Relaxed structures from a DFT study of interstitial Ni in SiC (P63mc)

They can include metastable forms and reference structures, such as a clean host or a free molecule. Learned potentials proposed many of the starting structures, and made any amorphous part.

A periodic cell (C200NiSi200, charge +2, net moment 2 μB), relaxed in HSE06:
401
Lattice="15.3638 0 0 -7.6819 13.3055 0 0 0 20.1123" pbc="T T T"
C -0.083 5.37 1.842
C 6.228 5.37 1.842
C -4.609 13.21 1.842
C 0.002 0 1.886
C 6.143 0 1.886
C 9.218 0 1.884
C 12.291 0 1.884
C -1.535 2.663 1.886
C 1.544 2.666 1.903
C 4.602 2.666 1.903
C 7.681 2.663 1.886
C 10.755 2.662 1.883
C 3.073 5.314 1.903
C 9.231 5.327 1.878
C 12.278 5.327 1.878
C -4.609 7.984 1.879
C -1.547 7.993 1.878
C 1.535 7.982 1.886
C 4.61 7.982 1.886
C 7.692 7.992 1.878
C -3.07 10.631 1.878
C -0.001 10.644 1.883
C 3.073 10.645 1.884
C 6.146 10.644 1.883
C 9.216 10.631 1.878
Si 3.073 1.589 2.435
Si 1.376 4.528 2.435
Si 4.769 4.528 2.435
Si -0.018 1.764 2.529
Si 6.163 1.764 2.529
Si 9.223 1.77 2.515
Si 12.286 1.77 2.515
Si -1.578 4.434 2.512
Si 7.724 4.434 2.512
Si 10.755 4.435 2.512
Si -3.078 7.1 2.512
Si -0.02 7.133 2.512
Si 3.073 7.117 2.529
Si 6.165 7.133 2.512
Si 9.224 7.1 2.512
Si -4.609 9.751 2.512
Si -1.536 9.758 2.512
Si 1.537 9.764 2.515
Si 4.608 9.764 2.515
Si 7.682 9.758 2.512
Si -6.167 12.383 2.512
Si -3.051 12.383 2.512
Si 0.006 12.416 2.515
Si 3.073 12.419 2.515
Si 6.139 12.416 2.515
Ni 3.073 3.548 3.318
C -0.016 1.765 4.414
C 3.073 1.77 4.403
C 6.161 1.765 4.414
C 9.221 1.773 4.406
C 12.288 1.773 4.406
C -1.537 4.435 4.401
C 1.533 4.437 4.403
C 4.612 4.437 4.403
C 7.682 4.435 4.401
C 10.755 4.435 4.404
C -3.073 7.097 4.404
C 0 7.097 4.401
C 3.073 7.115 4.414
C 6.145 7.097 4.401
C 9.219 7.097 4.404
C -4.609 9.757 4.404
C -1.536 9.758 4.404
C 1.536 9.761 4.406
C 4.61 9.761 4.406
C 7.681 9.758 4.404
C -6.146 12.419 4.401
C -3.072 12.419 4.401
C 0.002 12.417 4.406
C 3.073 12.419 4.406
C 6.143 12.417 4.406
Si 9.221 -0.001 5.032
Si 12.288 -0.001 5.032
Si 7.698 2.661 5.037
Si 10.755 2.661 5.031
Si 13.811 2.661 5.037
Si -0.024 5.336 5.037
Si 6.169 5.336 5.037
Si 9.224 5.327 5.032
Si 12.285 5.327 5.032
Si -4.609 7.984 5.03
Si -1.543 7.987 5.032
Si 1.528 7.998 5.037
Si 4.617 7.998 5.037
Si 7.688 7.987 5.032
Si -3.073 10.637 5.032
Si 0 10.645 5.031
Si 3.073 10.648 5.032
Si 6.146 10.645 5.031
Si 9.219 10.637 5.032
Si -4.609 13.278 5.037
Si -1.528 13.291 5.037
Si 7.673 13.291 5.037
Si 1.479 2.628 5.085
Si 4.666 2.628 5.085
Si 3.073 5.388 5.085
C 3.073 0.003 6.911
C 9.218 0 6.914
C 12.291 0 6.914
C -1.538 2.662 6.916
C 1.533 2.66 6.935
C 4.612 2.66 6.935
C 7.684 2.662 6.916
C 10.755 2.661 6.914
C -3.073 5.322 6.913
C 0.002 5.321 6.911
C 3.073 5.326 6.934
C 6.143 5.321 6.911
C 9.218 5.322 6.913
C -4.609 7.984 6.912
C -1.536 7.984 6.913
C 1.535 7.985 6.916
C 4.61 7.985 6.916
C 7.682 7.984 6.913
C -6.146 10.645 6.913
C -3.073 10.645 6.913
C 0 10.645 6.914
C 3.073 10.645 6.914
C 6.145 10.645 6.914
C -7.682 13.304 6.916
C -1.536 13.304 6.916
Si 7.685 0.885 7.549
Si 10.755 0.887 7.547
Si 13.824 0.885 7.549
Si 9.222 3.549 7.548
Si 12.287 3.549 7.548
Si -1.541 6.212 7.547
Si 7.687 6.212 7.547
Si 10.755 6.211 7.546
Si -3.074 8.87 7.546
Si -0.002 8.874 7.548
Si 3.073 8.874 7.548
Si 6.148 8.874 7.548
Si 9.219 8.87 7.546
Si -4.609 11.526 7.547
Si -1.535 11.528 7.548
Si 1.537 11.532 7.547
Si 4.609 11.532 7.547
Si 7.68 11.528 7.548
Si 1.533 0.876 7.558
Si 4.613 0.876 7.558
Si 3.073 3.548 7.561
Si -0.011 3.551 7.558
Si 6.157 3.551 7.558
Si 1.529 6.218 7.558
Si 4.617 6.218 7.558
C 1.537 0.886 9.439
C 4.609 0.886 9.439
C 7.682 0.887 9.436
C 10.755 0.887 9.435
C 13.827 0.887 9.436
C -0.001 3.549 9.439
C 3.073 3.548 9.44
C 6.147 3.549 9.439
C 9.219 3.548 9.435
C 12.291 3.548 9.435
C -1.536 6.209 9.434
C 1.535 6.21 9.439
C 4.61 6.21 9.439
C 7.681 6.209 9.434
C 10.755 6.21 9.434
C -3.073 8.871 9.434
C 0 8.871 9.435
C 3.073 8.87 9.436
C 6.146 8.871 9.435
C 9.218 8.871 9.434
C -4.609 11.532 9.434
C -1.536 11.531 9.435
C 1.536 11.532 9.435
C 4.609 11.532 9.435
C 7.682 11.531 9.435
Si 9.219 0 10.059
Si 12.29 0 10.059
Si 1.535 2.66 10.063
Si 4.611 2.66 10.063
Si 7.685 2.66 10.061
Si 10.755 2.66 10.059
Si 13.825 2.66 10.061
Si -3.074 5.322 10.058
Si -0.002 5.324 10.063
Si 3.073 5.324 10.063
Si 6.148 5.324 10.063
Si 9.219 5.322 10.058
Si -4.609 7.984 10.057
Si -1.537 7.984 10.058
Si 1.536 7.987 10.061
Si 4.61 7.987 10.061
Si 7.682 7.984 10.058
Si -6.146 10.644 10.058
Si -3.072 10.644 10.058
Si 0.001 10.645 10.059
Si 3.073 10.646 10.059
Si 6.144 10.645 10.059
Si -4.609 13.303 10.063
Si -1.534 13.304 10.061
Si 7.679 13.304 10.061
C -0.001 0 11.943
C 3.073 0 11.944
C 6.146 0 11.943
C 9.218 0 11.943
C 12.291 0 11.943
C -1.537 2.661 11.943
C 1.536 2.661 11.944
C 4.609 2.661 11.944
C 7.682 2.661 11.943
C 10.755 2.661 11.942
C -3.073 5.322 11.941
C 0 5.323 11.944
C 3.073 5.323 11.944
C 6.146 5.323 11.944
C 9.218 5.322 11.941
C -4.609 7.984 11.94
C -1.536 7.983 11.941
C 1.536 7.984 11.943
C 4.609 7.984 11.943
C 7.682 7.983 11.941
C -6.146 10.645 11.941
C -3.073 10.645 11.941
C 0 10.645 11.942
C 3.073 10.645 11.943
C 6.145 10.645 11.942
Si -0.001 1.774 12.572
Si 3.073 1.774 12.572
Si 6.147 1.774 12.572
Si 9.219 1.774 12.571
Si 12.29 1.774 12.571
Si -1.537 4.435 12.571
Si 1.536 4.436 12.572
Si 4.61 4.436 12.572
Si 7.683 4.435 12.571
Si 10.755 4.435 12.568
Si -3.073 7.097 12.568
Si 0 7.097 12.571
Si 3.073 7.098 12.572
Si 6.146 7.097 12.571
Si 9.218 7.097 12.568
Si -4.609 9.757 12.568
Si -1.536 9.758 12.568
Si 1.536 9.759 12.571
Si 4.609 9.759 12.571
Si 7.681 9.758 12.568
Si -6.146 12.418 12.571
Si -3.072 12.418 12.571
Si 0.001 12.418 12.571
Si 3.073 12.419 12.571
Si 6.145 12.418 12.571
C 0 1.774 14.463
C 3.073 1.774 14.464
C 6.146 1.774 14.463
C 9.218 1.774 14.463
C 12.291 1.774 14.463
C -1.536 4.435 14.462
C 1.536 4.435 14.463
C 4.609 4.435 14.464
C 7.682 4.435 14.462
C 10.755 4.434 14.459
C -3.073 7.097 14.459
C 0 7.097 14.462
C 3.073 7.097 14.463
C 6.145 7.097 14.462
C 9.218 7.097 14.459
C -4.609 9.758 14.459
C -1.536 9.758 14.459
C 1.536 9.758 14.463
C 4.609 9.758 14.463
C 7.681 9.758 14.459
C -6.146 12.419 14.462
C -3.073 12.419 14.462
C 0 12.419 14.463
C 3.073 12.419 14.463
C 6.145 12.419 14.463
Si -0.001 0 15.08
Si 3.073 -0.001 15.08
Si 6.146 0 15.08
Si 9.219 0 15.082
Si 12.291 0 15.082
Si -1.537 2.661 15.08
Si 1.536 2.661 15.079
Si 4.61 2.661 15.079
Si 7.683 2.661 15.08
Si 10.755 2.661 15.08
Si -0.001 5.323 15.08
Si 3.073 5.323 15.079
Si 6.146 5.323 15.079
Si 9.22 5.322 15.077
Si 12.29 5.322 15.077
Si -4.609 7.984 15.077
Si -1.537 7.985 15.077
Si 1.536 7.984 15.08
Si 4.609 7.984 15.08
Si 7.682 7.985 15.077
Si -3.072 10.644 15.077
Si 0 10.645 15.08
Si 3.073 10.645 15.082
Si 6.145 10.645 15.08
Si 9.217 10.644 15.077
C 0 0 16.97
C 3.073 -0.001 16.971
C 6.146 0 16.97
C 9.218 0 16.97
C 12.291 0 16.97
C -1.537 2.661 16.97
C 1.536 2.661 16.97
C 4.609 2.661 16.97
C 7.682 2.661 16.97
C 10.755 2.661 16.969
C -0.001 5.323 16.971
C 3.073 5.323 16.97
C 6.146 5.323 16.971
C 9.22 5.321 16.963
C 12.289 5.321 16.963
C -4.609 7.984 16.964
C -1.537 7.986 16.963
C 1.537 7.984 16.97
C 4.609 7.984 16.97
C 7.682 7.986 16.963
C -3.071 10.644 16.963
C 0 10.645 16.969
C 3.073 10.645 16.97
C 6.145 10.645 16.969
C 9.216 10.644 16.963
Si 1.534 0.886 17.589
Si 4.611 0.886 17.589
Si 7.683 0.886 17.594
Si 10.755 0.887 17.595
Si 13.826 0.886 17.594
Si -0.002 3.547 17.589
Si 3.073 3.548 17.584
Si 6.147 3.547 17.589
Si 9.219 3.549 17.592
Si 12.29 3.549 17.592
Si -1.544 6.214 17.581
Si 1.536 6.212 17.589
Si 4.609 6.212 17.589
Si 7.689 6.214 17.581
Si 10.755 6.21 17.588
Si -3.074 8.87 17.588
Si -0.001 8.871 17.592
Si 3.073 8.872 17.594
Si 6.146 8.871 17.592
Si 9.219 8.87 17.588
Si -4.609 11.524 17.581
Si -1.536 11.531 17.592
Si 1.536 11.532 17.595
Si 4.609 11.532 17.595
Si 7.681 11.531 17.592
C 1.537 0.887 19.493
C 4.608 0.887 19.493
C 7.682 0.887 19.49
C 10.755 0.887 19.489
C 13.828 0.887 19.49
C 0 3.549 19.493
C 3.073 3.548 19.488
C 6.145 3.549 19.493
C 9.218 3.549 19.489
C 12.291 3.549 19.489
C -1.55 6.217 19.472
C 1.536 6.209 19.493
C 4.61 6.209 19.493
C 7.695 6.217 19.472
C 10.755 6.211 19.483
C -3.074 8.87 19.483
C 0 8.87 19.489
C 3.073 8.87 19.49
C 6.146 8.87 19.489
C 9.219 8.87 19.483
C -4.609 11.516 19.472
C -1.537 11.532 19.489
C 1.536 11.532 19.489
C 4.609 11.532 19.489
C 7.682 11.532 19.489
Si 9.22 -0.001 20.108
Si 12.289 -0.001 20.108
Si 1.54 2.663 20.09
Si 4.606 2.663 20.09
Si 7.687 2.659 20.106
Si 10.755 2.66 20.107
Si 13.823 2.659 20.106
Si -0.023 5.336 20.065
Si 3.073 5.319 20.09
Si 6.168 5.336 20.065
Si 9.225 5.324 20.1
Si 12.285 5.324 20.1
Si -4.609 7.984 20.103
Si -1.541 7.989 20.1
Si 1.536 7.989 20.106
Si 4.609 7.989 20.106
Si 7.686 7.989 20.1
Si -3.071 10.639 20.1
Si 0.001 10.645 20.107
Si 3.073 10.647 20.108
Si 6.144 10.645 20.107
Si 9.216 10.639 20.1
Si -4.609 13.279 20.065
Si -1.532 13.303 20.106
Si 7.677 13.303 20.106

A periodic cell (C200NiSi200, charge +1, net moment 1 μB), relaxed in HSE06:
401
Lattice="15.3638 0 0 -7.6819 13.3055 0 0 0 20.1123" pbc="T T T"
Si 6.145 0.003 -0.001
Si 4.612 2.66 -0.002
Si 7.679 2.66 -0.001
Ni -1.491 6.183 1.389
C 3.07 0.001 1.885
C 6.144 0.002 1.886
C 9.218 0 1.885
C 1.541 2.65 1.885
C 13.827 2.626 1.883
C 4.61 2.661 1.886
C 7.68 2.661 1.886
C 10.75 2.657 1.887
C 0.09 5.27 1.856
C 3.085 5.324 1.885
C 6.143 5.324 1.885
C 9.2 5.324 1.886
C 12.216 5.283 1.894
C 1.567 8.001 1.883
C 4.614 7.986 1.884
C 7.676 7.986 1.884
C 10.731 7.997 1.883
C -1.541 8.068 1.894
C 6.144 10.645 1.884
C 9.213 10.648 1.884
C -3.084 10.659 1.886
C 0.001 10.651 1.887
C 3.076 10.65 1.884
C 4.606 13.299 1.884
C 7.682 13.3 1.884
Si 0.01 1.757 2.52
Si 3.078 1.768 2.517
Si 6.145 1.774 2.516
Si 9.211 1.77 2.517
Si 12.278 1.756 2.519
Si 1.578 4.411 2.527
Si 4.617 4.433 2.517
Si 7.67 4.433 2.517
Si 10.709 4.423 2.528
Si 3.092 7.096 2.52
Si 6.145 7.097 2.516
Si 9.198 7.097 2.519
Si -4.62 9.775 2.519
Si -1.549 9.802 2.528
Si 1.546 9.778 2.519
Si 4.611 9.76 2.516
Si 7.678 9.76 2.516
Si -6.147 12.418 2.516
Si -3.077 12.43 2.517
Si 0 12.426 2.517
Si 3.071 12.419 2.516
Si 6.145 12.416 2.516
Si -1.58 4.326 2.594
Si -3.155 7.144 2.586
Si 0.073 7.189 2.594
C 0.001 1.773 4.41
C 3.074 1.773 4.408
C 6.145 1.774 4.407
C 9.216 1.773 4.408
C 12.289 1.773 4.41
C -1.537 4.427 4.439
C 1.545 4.43 4.412
C 4.611 4.435 4.408
C 7.679 4.435 4.408
C 10.745 4.432 4.412
C -3.081 7.101 4.436
C 0.007 7.101 4.439
C 3.074 7.096 4.41
C 6.145 7.096 4.407
C 9.215 7.097 4.41
C -4.611 9.759 4.41
C -1.538 9.767 4.412
C 1.536 9.76 4.41
C 4.608 9.758 4.407
C 7.681 9.758 4.407
C -6.146 12.419 4.407
C -3.074 12.421 4.408
C -0.001 12.421 4.408
C 3.072 12.419 4.407
C 6.145 12.419 4.407
Si 3.072 0 5.032
Si 6.145 0.002 5.031
Si 9.218 0 5.032
Si 1.54 2.655 5.036
Si 4.61 2.661 5.031
Si 7.68 2.661 5.031
Si 10.75 2.657 5.035
Si 0.013 5.315 5.039
Si 3.08 5.322 5.036
Si 6.145 5.323 5.032
Si 9.21 5.323 5.036
Si 12.278 5.317 5.044
Si -1.539 7.997 5.044
Si 4.612 7.985 5.032
Si 7.678 7.986 5.032
Si 10.739 7.992 5.049
Si 3.075 10.647 5.033
Si 6.145 10.645 5.031
Si 9.214 10.647 5.032
Si -3.077 10.651 5.036
Si 0.001 10.651 5.035
Si 4.608 13.302 5.033
Si 7.682 13.302 5.032
Si 13.827 2.642 5.051
Si 1.553 7.993 5.051
C -0.001 -0.001 6.916
C 3.072 0 6.916
C 6.145 0.001 6.915
C 9.218 0 6.915
C 12.291 0 6.916
C 1.537 2.66 6.918
C 4.609 2.661 6.915
C 7.681 2.661 6.915
C 10.754 2.66 6.917
C 13.827 2.657 6.925
C 0.002 5.321 6.918
C 3.074 5.323 6.918
C 6.145 5.323 6.916
C 9.216 5.323 6.918
C 12.289 5.322 6.92
C -1.537 7.986 6.92
C 1.539 7.986 6.925
C 4.609 7.984 6.916
C 7.681 7.984 6.916
C 10.751 7.986 6.924
C -6.147 10.645 6.916
C -3.075 10.646 6.918
C 0 10.646 6.917
C 3.073 10.645 6.916
C 6.145 10.645 6.915
Si 1.536 0.885 7.547
Si 4.609 0.887 7.545
Si 7.681 0.887 7.545
Si 10.754 0.886 7.547
Si 0.002 3.546 7.549
Si 3.074 3.547 7.546
Si 6.145 3.548 7.545
Si 9.216 3.548 7.546
Si -1.536 6.209 7.547
Si 1.539 6.209 7.549
Si 4.61 6.21 7.547
Si 7.68 6.21 7.547
Si 6.145 8.872 7.546
Si -4.611 11.533 7.547
Si -1.537 11.533 7.546
Si 1.537 11.533 7.547
Si 4.609 11.531 7.546
Si 7.681 11.531 7.546
Si 13.827 0.882 7.55
Si 12.289 3.545 7.55
Si 10.75 6.21 7.55
Si -3.075 8.874 7.55
Si 0.001 8.874 7.55
Si 3.077 8.873 7.55
Si 9.214 8.873 7.55
C 1.536 0.886 9.436
C 4.609 0.887 9.435
C 7.682 0.887 9.435
C 10.755 0.887 9.436
C 13.827 0.886 9.438
C 0 3.548 9.437
C 3.073 3.548 9.435
C 6.145 3.549 9.435
C 9.218 3.548 9.436
C 12.29 3.548 9.437
C -1.536 6.209 9.435
C 1.537 6.209 9.437
C 4.609 6.21 9.436
C 7.681 6.21 9.436
C 10.754 6.21 9.438
C -3.073 8.871 9.438
C 0 8.871 9.437
C 3.074 8.871 9.438
C 6.145 8.871 9.436
C 9.217 8.871 9.438
C -4.61 11.532 9.436
C -1.537 11.532 9.436
C 1.537 11.532 9.436
C 4.609 11.531 9.436
C 7.681 11.531 9.436
Si 0 -0.001 10.058
Si 3.073 0 10.057
Si 6.145 0.001 10.056
Si 9.218 0 10.057
Si 12.29 -0.001 10.058
Si -1.537 2.66 10.057
Si 1.537 2.66 10.057
Si 4.61 2.661 10.056
Si 7.681 2.661 10.056
Si 10.753 2.66 10.057
Si -3.073 5.322 10.057
Si 0 5.322 10.057
Si 3.074 5.322 10.057
Si 6.145 5.322 10.057
Si 9.217 5.322 10.057
Si -4.611 7.984 10.058
Si -1.537 7.984 10.057
Si 1.537 7.984 10.057
Si 4.61 7.984 10.058
Si 7.681 7.984 10.058
Si -6.147 10.645 10.058
Si -3.073 10.646 10.057
Si 0 10.646 10.057
Si 3.073 10.645 10.058
Si 6.145 10.645 10.058
C 0 -0.001 11.942
C 3.073 0 11.941
C 6.146 0 11.941
C 9.218 0 11.942
C 12.291 -0.001 11.942
C -1.536 2.66 11.942
C 1.537 2.66 11.941
C 4.61 2.661 11.941
C 7.682 2.661 11.941
C 10.754 2.661 11.941
C -3.073 5.322 11.941
C 0 5.322 11.941
C 3.074 5.322 11.941
C 6.146 5.322 11.941
C 9.218 5.322 11.941
C -4.61 7.984 11.942
C -1.536 7.984 11.941
C 1.537 7.984 11.942
C 4.61 7.984 11.942
C 7.681 7.984 11.943
C -6.146 10.645 11.943
C -3.073 10.645 11.941
C 0 10.645 11.941
C 3.073 10.645 11.942
C 6.145 10.644 11.943
Si 0.001 1.773 12.568
Si 3.074 1.773 12.568
Si 6.146 1.774 12.569
Si 9.217 1.774 12.569
Si 12.29 1.773 12.568
Si -1.536 4.435 12.567
Si 1.538 4.434 12.566
Si 4.61 4.434 12.568
Si 7.681 4.435 12.569
Si 10.753 4.434 12.567
Si -3.073 7.097 12.567
Si 0 7.097 12.567
Si 3.074 7.096 12.568
Si 6.146 7.096 12.57
Si 9.217 7.096 12.569
Si -4.61 9.758 12.569
Si -1.536 9.759 12.567
Si 1.537 9.759 12.568
Si 4.609 9.758 12.57
Si 7.682 9.758 12.57
Si -6.145 12.419 12.57
Si -3.073 12.419 12.569
Si 0 12.419 12.569
Si 3.072 12.419 12.57
Si 6.145 12.418 12.57
C 0.001 1.773 14.459
C 3.075 1.773 14.459
C 6.146 1.774 14.461
C 9.217 1.773 14.46
C 12.29 1.773 14.459
C -1.536 4.434 14.459
C 1.539 4.433 14.457
C 4.611 4.434 14.459
C 7.681 4.434 14.46
C 10.753 4.434 14.459
C -3.073 7.096 14.459
C 0.001 7.096 14.459
C 3.074 7.096 14.459
C 6.146 7.096 14.462
C 9.217 7.096 14.46
C -4.609 9.758 14.46
C -1.536 9.759 14.459
C 1.537 9.759 14.459
C 4.609 9.757 14.462
C 7.682 9.757 14.462
C -6.145 12.418 14.462
C -3.072 12.419 14.46
C 0 12.42 14.46
C 3.072 12.419 14.462
C 6.145 12.418 14.462
Si 0 -0.001 15.08
Si 3.074 0 15.08
Si 6.146 0.001 15.081
Si 9.218 0 15.081
Si 12.291 -0.001 15.08
Si 1.54 2.659 15.075
Si 4.61 2.66 15.08
Si 7.682 2.661 15.081
Si 10.753 2.659 15.077
Si 13.827 2.658 15.073
Si 0.004 5.32 15.071
Si 3.076 5.321 15.075
Si 6.146 5.322 15.08
Si 9.216 5.321 15.077
Si 12.289 5.32 15.073
Si -4.611 7.984 15.075
Si -1.536 7.986 15.073
Si 1.539 7.985 15.073
Si 4.61 7.983 15.08
Si 7.681 7.983 15.081
Si -6.146 10.645 15.081
Si -3.073 10.647 15.077
Si 0 10.647 15.077
Si 3.073 10.645 15.08
Si 6.146 10.644 15.081
C 0 -0.001 16.968
C 3.074 0 16.967
C 6.146 0 16.969
C 9.218 0 16.968
C 12.29 -0.001 16.968
C 1.541 2.657 16.961
C 4.61 2.66 16.968
C 7.682 2.661 16.969
C 10.752 2.659 16.965
C 13.827 2.656 16.959
C 0.006 5.319 16.959
C 3.079 5.32 16.961
C 6.146 5.321 16.967
C 9.216 5.321 16.965
C 12.288 5.32 16.962
C -1.536 7.987 16.962
C 1.54 7.986 16.959
C 4.61 7.983 16.968
C 7.681 7.983 16.968
C 10.752 7.985 16.962
C -6.146 10.645 16.968
C -3.073 10.647 16.965
C 0.001 10.648 16.965
C 3.073 10.645 16.968
C 6.145 10.644 16.968
Si 1.538 0.884 17.593
Si 4.61 0.887 17.596
Si 7.682 0.887 17.596
Si 10.754 0.885 17.594
Si 13.827 0.883 17.593
Si 0.003 3.536 17.573
Si 3.075 3.547 17.592
Si 6.146 3.548 17.596
Si 9.217 3.547 17.594
Si 12.29 3.539 17.579
Si -1.534 6.208 17.561
Si 1.548 6.213 17.574
Si 4.613 6.209 17.593
Si 7.68 6.21 17.594
Si 10.747 6.212 17.58
Si -3.079 8.875 17.58
Si 0.007 8.875 17.579
Si 3.076 8.872 17.593
Si 6.146 8.871 17.595
Si 9.216 8.872 17.594
Si -4.61 11.533 17.594
Si -1.536 11.533 17.594
Si 1.538 11.533 17.594
Si 4.61 11.531 17.595
Si 7.681 11.531 17.595
C -1.531 6.206 19.432
C 1.538 0.881 19.487
C 4.609 0.887 19.49
C 7.682 0.887 19.49
C 10.753 0.883 19.489
C 13.827 0.884 19.488
C 0.007 3.519 19.466
C 3.074 3.547 19.488
C 6.146 3.548 19.49
C 9.217 3.548 19.489
C 12.287 3.527 19.476
C 1.565 6.218 19.466
C 4.615 6.211 19.487
C 7.678 6.211 19.488
C 10.734 6.216 19.476
C -3.089 8.885 19.476
C 0.016 8.884 19.476
C 3.075 8.872 19.488
C 6.145 8.872 19.488
C 9.216 8.872 19.489
C -4.613 11.534 19.488
C -1.537 11.533 19.489
C 1.539 11.535 19.489
C 4.61 11.531 19.488
C 7.681 11.531 19.488
Si 0.075 5.279 20.024
Si 12.228 5.287 20.047
Si -1.537 8.055 20.047
Si 3.073 0 20.11
Si 9.217 0.001 20.11
Si 1.546 2.647 20.108
Si 10.745 2.651 20.11
Si 13.828 2.653 20.103
Si 3.09 5.32 20.108
Si 6.146 5.322 20.11
Si 9.203 5.32 20.11
Si 1.544 7.987 20.103
Si 4.612 7.984 20.109
Si 7.679 7.984 20.109
Si 10.748 7.987 20.105
Si -6.148 10.647 20.109
Si 3.074 10.647 20.109
Si 6.145 10.645 20.11
Si -3.079 10.659 20.11
Si 0.004 10.658 20.11
Si -7.681 13.302 20.109
Si 4.607 13.303 20.109
